Relaxed structures: P42/nmc ZrO2(101) on Fm-3m HfO2(111)

1 cell of ZrO2(101) on 2 of HfO2(111), with [010] along [10-1]; the film is strained by −0.9% and −2.4% in the plane and +3.0% along its normal. The learned potential PET-MAD placed the film on the substrate, for up to three pairs of terminations. DFT then relaxed up to 6 Å on each side of the interface, with the rest of the substrate held and the rest of the film rigid, and the same atoms of each slab alone.

The strained slab of P42/nmc ZrO2(101) alone (28 O and 14 Zr atoms), relaxed in r2SCAN+rVV10:
42
Lattice="3.5624 0 0 0 6.1702 0 0 0 33.6" pbc="T T F"
O 3.505 0.054 6.867
O 1.781 3.407 7.056
Zr 3.557 4.362 7.741
Zr 1.839 1.236 7.791
O 0.016 2.087 8.426
O 1.749 5.52 8.643
O 3.539 4.184 9.841
O 1.791 1.458 10.085
Zr 1.783 5.417 10.709
Zr 0.011 2.316 10.752
O 3.562 0.088 11.351
O 1.769 3.554 11.629
O 3.558 2.163 12.845
O 1.776 5.683 13.163
Zr 1.778 3.449 13.704
Zr 3.557 0.32 13.819
O 3.558 4.25 14.37
O 1.776 1.605 14.68
O 3.558 0.167 15.89
O 1.776 3.688 16.209
Zr 1.778 1.454 16.75
Zr 3.557 4.495 16.864
O 3.558 2.254 17.415
O 1.776 5.78 17.725
O 3.558 4.342 18.936
O 1.776 1.692 19.254
Zr 1.778 5.628 19.795
Zr 3.557 2.499 19.909
O 3.558 0.259 20.46
O 1.776 3.785 20.77
O 3.557 2.39 21.978
O 1.777 5.864 22.265
Zr 3.557 0.535 22.897
Zr 1.779 3.633 22.862
O 0 4.481 23.525
O 1.771 1.772 23.773
O 3.551 0.423 24.958
O 1.784 3.876 25.186
Zr 0.015 4.723 25.819
Zr 1.774 1.591 25.873
O 3.561 2.536 26.554
O 1.757 5.894 26.751
